Relaxed crystal structures

CaPtH4 (I4/mcm), relaxed in r2SCAN:
{"group": "I4/mcm", "cell": {"a": 5.434, "c": 8.729}, "sites": [["Ca", "4a", 0, 0, 0.25], ["Pt", "4d", 0, 0.5, 0], ["H", "16l", 0.1545, 0.6545, 0.1289]]}

CaPtH4 (C2/c), relaxed in r2SCAN:
{"group": "C2/c", "cell": {"a": 8.382, "b": 4.471, "c": 7.169, "beta": 107.49}, "sites": [["Ca", "4e", 0, 0.2189, 0.25], ["Pt", "4c", 0.25, 0.25, 0], ["H", "8f", 0.0471, 0.2914, 0.9257], ["H", "8f", 0.2241, 0.037, 0.6314]]}

Ca2H2Te (P-3m1), relaxed in r2SCAN:
{"group": "P-3m1", "cell": {"a": 4.226, "c": 6.894}, "sites": [["Te", "1a", 0, 0, 0], ["Ca", "2d", "1/3", "2/3", 0.2794], ["H", "2d", "1/3", "2/3", 0.6108]]}
